Relaxed surfaces of Na3NbSe4 (Fdd2)

Miller indices refer to the conventional cell with roughly a = 27.9 Å, b = 29.5 Å, c = 8.2 Å. A slab's termination, or an adsorbate's site, needn't be the most stable one. Unless it was free, the lattice is the bulk crystal's, which may come from another functional.

A (131) slab (48 Na, 16 Nb and 64 Se atoms), relaxed in r2SCAN+rVV10 with the first 49 atoms held:
128
Lattice="14.605 0 0 3.4519 18.9008 0 0 0 28.3644" pbc="T T F"
Nb 2.121 1.269 11.715
Se 5.794 7.926 11.904
Se 3.599 11.261 12.015
Na 6.83 11.264 12.008
Na 5.856 1.676 12.18
Na 15.254 10.544 12.244
Se 9.101 17.088 12.266
Na 9.696 4.9 12.378
Se 4.724 18.042 12.389
Na 2.303 4.919 12.554
Se 6.361 14.222 12.793
Se 16.63 15.615 12.78
Na 13.005 3.529 13.012
Nb 10.036 9.589 13.128
Nb 14.759 14.144 13.133
Se 6.916 4.355 13.314
Se 12.341 10.281 13.311
Se 8.575 0.587 13.545
Se 3.215 2.273 13.583
Na 3.512 8.754 13.556
Se 9.751 7.358 13.932
Na 12.982 7.364 13.927
Se 12.825 15.337 13.892
Na 10.757 13.141 14.091
Na 3.544 13.317 14.071
Na 6.871 17.044 14.304
Se 12.952 0.917 14.448
Se 8.666 11.043 14.434
Se 14.817 5.046 14.676
Na 6.801 7.292 14.682
Se 15.369 12.524 14.808
Na 10.607 17.224 14.782
Na 3.304 17.333 14.869
Na 14.174 17.839 14.939
Se 15.548 8.856 15.14
Se 11.043 4.202 15.234
Se 3.888 6.309 15.173
Se 4.891 10.684 15.38
Na 4.931 3.585 15.503
Na 6.853 13 15.548
Na 8.447 2.656 15.585
Na 1.12 2.391 15.716
Nb 1.582 6.639 15.807
Se 8.788 15.18 15.898
Se 5.875 0.739 15.999
Na 13.384 10.558 16.041
Se 4.837 15.016 16.056
Nb 11.976 2.219 16.227
Se 5.522 18.616 16.515
Na 6.015 13.544 7.836
Se 14.947 5.699 8.25
Se 2.367 10.087 8.527
Se 3.37 13.871 8.858
Na 2.157 3.62 9.019
Se 6.095 11.04 9.034
Na 8.575 3.236 9.101
Se 13.205 9.041 9.212
Se 7.244 15.609 9.223
Na 12.956 3.906 9.351
Na 7.251 8.554 9.474
Na 8.744 17.938 9.516
Nb 3.795 11.577 9.624
Se 7.504 0.799 9.789
Se 3.564 1.175 9.822
Se 8.284 5.869 9.837
Na 3.498 7.768 9.827
Na 15.717 15.141 9.946
Na 10.758 7.604 10.024
Nb 14.207 7.084 10.082
Se 4.473 4.83 10.202
Na 11.894 11.304 10.574
Se 14.073 17.567 10.7
Se 9.354 9.853 10.819
Se 10.837 2.539 10.905
Na 4.651 15.488 10.882
Se 14.859 2.64 11.034
Se 14.15 13.088 11.054
Se 9.928 13.488 11.179
Nb 9.39 0.624 11.277
Na 11.778 15.738 11.299
Nb 6.363 5.672 11.356
Se 12.493 5.884 11.363
Nb 8.147 15.045 11.389
Na 13.111 0.127 11.649
Se 15.95 7.584 11.655
Na 9.64 6.444 16.798
Se 11.918 8.161 16.926
Se 7.161 4.741 16.964
Na 2.22 10.694 17.047
Se 11.548 12.679 16.955
Na 14.136 14.172 16.998
Se 10.173 0.998 17.227
Se 16.273 17.024 17.255
Se 7.371 8.366 17.412
Na 9.579 10.507 17.444
Se 12.19 16.564 17.362
Nb 3.955 0.845 17.489
Nb 10.512 14.764 17.541
Nb 5.807 10.192 17.563
Se 3.323 3.112 17.88
Nb 3.289 15.312 17.886
Se 13.545 2.676 18.009
Na 13.244 5.732 17.97
Se 1.53 6.304 18.146
Na 4.753 6.605 18.09
Na 7.09 15.965 18.29
Se 6.991 12.104 18.36
Se 16.714 13.319 18.413
Na 10.587 18.71 18.479
Na 3.738 18.754 18.689
Se 14.238 10.653 18.845
Na 14.175 17.571 18.981
Se 4.059 9.613 19.125
Nb 12.473 9.013 19.165
Nb 7.781 4.522 19.295
Na 10.804 2.865 19.456
Se 9.939 5.548 19.582
Se 7.88 18.725 19.595
Se 9.558 14.771 19.663
Na 4.546 12.641 19.809
Se 4.515 15.979 19.824
Na 15.841 8.558 19.904
Se 7.923 2.221 20.008
Se 10.516 9.983 20.138
Na 8.443 7.985 20.2
Na 5.02 2.763 20.267
Se 13.292 7.252 20.537
Se 6.118 5.661 20.58
